Relaxed structures: Pa-3 MgSe2(110) on P63/mmc MoTe2(0001)

2 cells of MgSe2(110) on 10 of MoTe2(0001), with [001] along [1-100]; the film is strained by −2.7% and −4.7% in the plane and +2.9% along its normal. The learned potential PET-MAD placed the film on the substrate, for up to three pairs of terminations. DFT then relaxed up to 6 Å on each side of the interface, with the rest of the substrate held and the rest of the film rigid, and the same atoms of each slab alone.

The interface (32 Mg, 40 Mo, 64 Se and 80 Te atoms), relaxed in r2SCAN+rVV10:
216
Lattice="0 6.1415 0 -17.7291 0 0 0 0 60.48" pbc="T T F"
Te -15.961 1.024 7.224
Te -12.415 1.024 7.224
Te -8.87 1.024 7.224
Te -5.324 1.024 7.224
Te -1.778 1.024 7.224
Te -14.188 4.094 7.224
Te -10.642 4.094 7.224
Te -7.097 4.094 7.224
Te -3.551 4.094 7.224
Te -0.005 4.094 7.224
Mo -14.19 2.048 9.013
Mo -10.644 2.048 9.013
Mo -7.099 2.048 9.013
Mo -3.553 2.048 9.013
Mo -0.007 2.048 9.013
Mo -15.963 5.119 9.013
Mo -12.417 5.119 9.013
Mo -8.871 5.119 9.013
Mo -5.326 5.119 9.013
Mo -1.78 5.119 9.013
Te -15.962 1.024 10.807
Te -12.416 1.024 10.807
Te -8.87 1.024 10.807
Te -5.325 1.024 10.807
Te -1.779 1.024 10.807
Te -14.189 4.094 10.807
Te -10.643 4.094 10.807
Te -7.098 4.094 10.807
Te -3.552 4.094 10.807
Te -0.006 4.094 10.807
Te -14.183 2.047 14.285
Te -10.637 2.047 14.285
Te -7.092 2.047 14.285
Te -3.546 2.047 14.285
Te 0 2.047 14.285
Te -15.956 5.118 14.285
Te -12.41 5.118 14.285
Te -8.865 5.118 14.285
Te -5.319 5.118 14.285
Te -1.773 5.118 14.285
Mo -15.956 1.024 16.08
Mo -12.41 1.024 16.08
Mo -8.865 1.024 16.08
Mo -5.319 1.024 16.08
Mo -1.773 1.024 16.08
Mo -14.183 4.094 16.08
Mo -10.637 4.094 16.08
Mo -7.092 4.094 16.08
Mo -3.546 4.094 16.08
Mo 0 4.094 16.08
Te -14.183 2.047 17.875
Te -10.637 2.047 17.875
Te -7.092 2.047 17.875
Te -3.546 2.047 17.875
Te 0 2.047 17.875
Te -15.956 5.118 17.875
Te -12.41 5.118 17.875
Te -8.865 5.118 17.875
Te -5.319 5.118 17.875
Te -1.773 5.118 17.875
Te -15.956 1.024 21.404
Te -12.41 1.024 21.404
Te -8.865 1.024 21.404
Te -5.319 1.024 21.404
Te -1.773 1.024 21.404
Te -14.183 4.094 21.404
Te -10.637 4.094 21.404
Te -7.092 4.094 21.404
Te -3.546 4.094 21.404
Te 0 4.094 21.404
Mo -14.183 2.047 23.2
Mo -10.637 2.047 23.2
Mo -7.092 2.047 23.2
Mo -3.546 2.047 23.2
Mo 0 2.047 23.2
Mo -15.956 5.118 23.2
Mo -12.41 5.118 23.2
Mo -8.865 5.118 23.2
Mo -5.319 5.118 23.2
Mo -1.773 5.118 23.2
Te -15.956 1.024 24.995
Te -12.41 1.024 24.995
Te -8.865 1.024 24.995
Te -5.319 1.024 24.995
Te -1.773 1.024 24.995
Te -14.183 4.094 24.995
Te -10.637 4.094 24.995
Te -7.092 4.094 24.995
Te -3.546 4.094 24.995
Te 0 4.094 24.995
Te -3.532 2.047 28.429
Te -5.32 5.132 28.429
Te -17.693 2.043 28.476
Te -14.168 2.053 28.507
Te -10.624 2.06 28.489
Te -7.088 2.057 28.465
Te -15.929 5.128 28.49
Te -12.4 5.136 28.515
Te -8.85 5.143 28.464
Te -1.742 5.124 28.458
Mo -5.294 1.028 30.236
Mo -1.771 1.045 30.247
Mo -7.075 4.116 30.245
Mo -3.554 4.099 30.207
Mo -15.94 1.02 30.303
Mo -8.847 1.034 30.279
Mo -12.387 1.057 30.307
Mo -17.701 4.088 30.262
Mo -14.186 4.093 30.297
Mo -10.588 4.112 30.269
Te -7.047 2.064 32.034
Te -3.548 2.087 32.023
Te -12.374 5.115 32.044
Te -5.293 5.121 32.029
Te -1.788 5.111 31.996
Te -0.015 2.046 32.06
Te -14.169 2.058 32.105
Te -10.593 2.091 32.075
Te -15.964 5.105 32.093
Te -8.819 5.129 32.078
Se -11.769 0.196 34.744
Se -2.355 0.233 34.714
Se -6.019 0.492 35.569
Se -14.874 0.601 35.605
Se -7.991 1.85 35.668
Se -16.831 1.987 35.759
Mg -2.564 4.239 36.047
Mg -11.489 4.242 36.116
Mg -7.042 4.27 36.052
Mg -15.9 4.396 36.081
Se -11.482 1.743 36.624
Se -2.646 1.756 36.601
Se -9.251 4.958 37.191
Se -0.415 4.987 37.235
Mg -4.846 1.129 37.975
Mg -13.701 1.174 38.004
Mg -9.21 1.28 38.028
Mg -0.364 1.329 38.047
Se -14.626 3.612 38.189
Se -5.772 3.569 38.189
Se -3.817 4.884 38.222
Se -12.678 4.928 38.304
Se -9.224 3.607 39.14
Se -0.347 3.639 39.19
Se -7.029 0.542 39.488
Se -15.894 0.555 39.485
Se -10.437 0.587 40.441
Se -1.587 0.58 40.445
Se -3.598 1.817 40.438
Se -12.448 1.826 40.457
Mg -15.872 4.295 40.504
Mg -11.426 4.262 40.544
Mg -7.016 4.286 40.503
Mg -2.567 4.257 40.527
Se -15.88 1.867 41.459
Se -7.015 1.867 41.459
Se -13.657 4.937 41.845
Se -4.792 4.937 41.845
Mg -13.657 1.2 42.82
Mg -9.223 1.2 42.824
Mg -4.792 1.2 42.82
Mg -0.359 1.2 42.824
Se -10.217 3.634 42.825
Se -1.353 3.634 42.825
Se -17.092 4.904 42.823
Se -8.228 4.904 42.823
Se -13.653 3.599 43.801
Se -4.789 3.599 43.801
Se -11.434 0.528 44.188
Se -2.569 0.528 44.188
Se -14.877 0.561 45.161
Se -6.013 0.561 45.161
Se -16.869 1.837 45.168
Se -8.005 1.837 45.168
Mg -15.87 4.266 45.166
Mg -11.441 4.269 45.167
Mg -7.005 4.266 45.166
Mg -2.576 4.269 45.167
Se -11.447 1.867 46.144
Se -2.583 1.867 46.144
Se -9.225 4.937 46.529
Se -0.36 4.937 46.529
Mg -13.655 1.2 47.508
Mg -9.225 1.2 47.504
Mg -4.791 1.2 47.508
Mg -0.36 1.2 47.504
Se -14.65 3.634 47.51
Se -5.785 3.634 47.51
Se -12.66 4.904 47.507
Se -3.796 4.904 47.507
Se -9.209 3.612 48.504
Se -0.344 3.612 48.504
Se -15.868 0.541 48.809
Se -7.003 0.541 48.809
Se -12.42 1.837 49.734
Se -3.555 1.837 49.734
Se -10.484 0.497 49.774
Se -1.62 0.497 49.774
Mg -15.886 4.371 49.947
Mg -7.022 4.371 49.947
Mg -11.393 4.215 49.993
Mg -2.528 4.215 49.993
Se -15.812 1.902 50.763
Se -6.947 1.902 50.763
Se -13.602 4.83 51.417
Se -4.737 4.83 51.417
Mg -13.633 1.236 51.921
Mg -4.769 1.236 51.921
Mg -9.182 1.257 51.855
Mg -0.317 1.257 51.855
Se -17.128 4.991 52.268
Se -8.263 4.991 52.268
Se -10.209 3.597 52.364
Se -1.345 3.597 52.364
Se -13.682 3.357 53.296
Se -4.818 3.357 53.296

The strained slab of Pa-3 MgSe2(110) alone (32 Mg and 64 Se atoms), relaxed in r2SCAN+rVV10:
96
Lattice="0 6.1415 0 -17.7291 0 0 0 0 32" pbc="T T F"
Se -11.489 0.309 6.686
Se -2.623 0.309 6.686
Se -14.875 0.529 7.588
Se -6.01 0.528 7.588
Se -16.828 1.926 7.699
Se -7.963 1.925 7.698
Mg -15.896 4.33 8.129
Mg -11.462 4.335 8.068
Mg -7.031 4.329 8.129
Mg -2.598 4.335 8.067
Se -11.501 1.784 8.56
Se -2.637 1.783 8.56
Se -9.265 4.987 9.228
Se -0.401 4.987 9.228
Mg -13.709 1.143 9.971
Mg -4.845 1.143 9.971
Mg -9.204 1.323 10.017
Mg -0.34 1.323 10.017
Se -14.615 3.584 10.228
Se -5.751 3.584 10.228
Se -12.668 4.907 10.274
Se -3.804 4.906 10.274
Se -9.222 3.626 11.17
Se -0.358 3.626 11.171
Se -15.892 0.556 11.488
Se -7.027 0.556 11.488
Se -10.435 0.592 12.441
Se -1.57 0.592 12.441
Se -12.449 1.823 12.44
Se -3.585 1.823 12.44
Mg -15.879 4.301 12.515
Mg -11.425 4.267 12.549
Mg -7.014 4.301 12.515
Mg -2.56 4.267 12.549
Se -15.877 1.876 13.46
Se -7.012 1.876 13.46
Se -13.654 4.946 13.845
Se -4.789 4.946 13.845
Mg -13.654 1.208 14.82
Mg -9.22 1.208 14.824
Mg -4.789 1.208 14.82
Mg -0.355 1.208 14.824
Se -10.214 3.643 14.826
Se -1.35 3.643 14.826
Se -17.089 4.912 14.823
Se -8.225 4.912 14.823
Se -13.65 3.607 15.801
Se -4.786 3.607 15.801
Se -11.431 0.536 16.188
Se -2.566 0.536 16.188
Se -14.874 0.569 17.162
Se -6.01 0.569 17.162
Se -16.866 1.845 17.168
Se -8.002 1.845 17.168
Mg -15.867 4.274 17.166
Mg -11.438 4.277 17.168
Mg -7.002 4.274 17.166
Mg -2.573 4.277 17.168
Se -11.444 1.876 18.144
Se -2.58 1.876 18.144
Se -9.221 4.946 18.529
Se -0.357 4.946 18.529
Mg -13.652 1.208 19.509
Mg -9.222 1.208 19.504
Mg -4.788 1.208 19.509
Mg -0.357 1.208 19.504
Se -14.647 3.643 19.51
Se -5.782 3.643 19.51
Se -12.657 4.912 19.507
Se -3.792 4.912 19.507
Se -9.206 3.62 20.505
Se -0.341 3.62 20.505
Se -15.865 0.549 20.809
Se -7 0.549 20.809
Se -12.416 1.845 21.734
Se -3.552 1.845 21.734
Se -10.481 0.505 21.774
Se -1.617 0.505 21.774
Mg -15.883 4.38 21.947
Mg -7.019 4.38 21.947
Mg -11.39 4.223 21.994
Mg -2.525 4.223 21.994
Se -15.809 1.911 22.763
Se -6.944 1.911 22.763
Se -13.598 4.838 23.417
Se -4.734 4.838 23.417
Mg -13.63 1.244 23.921
Mg -4.766 1.244 23.921
Mg -9.178 1.265 23.856
Mg -0.314 1.265 23.856
Se -17.125 4.999 24.268
Se -8.26 4.999 24.268
Se -10.206 3.605 24.365
Se -1.341 3.605 24.365
Se -13.679 3.366 25.297
Se -4.815 3.366 25.297
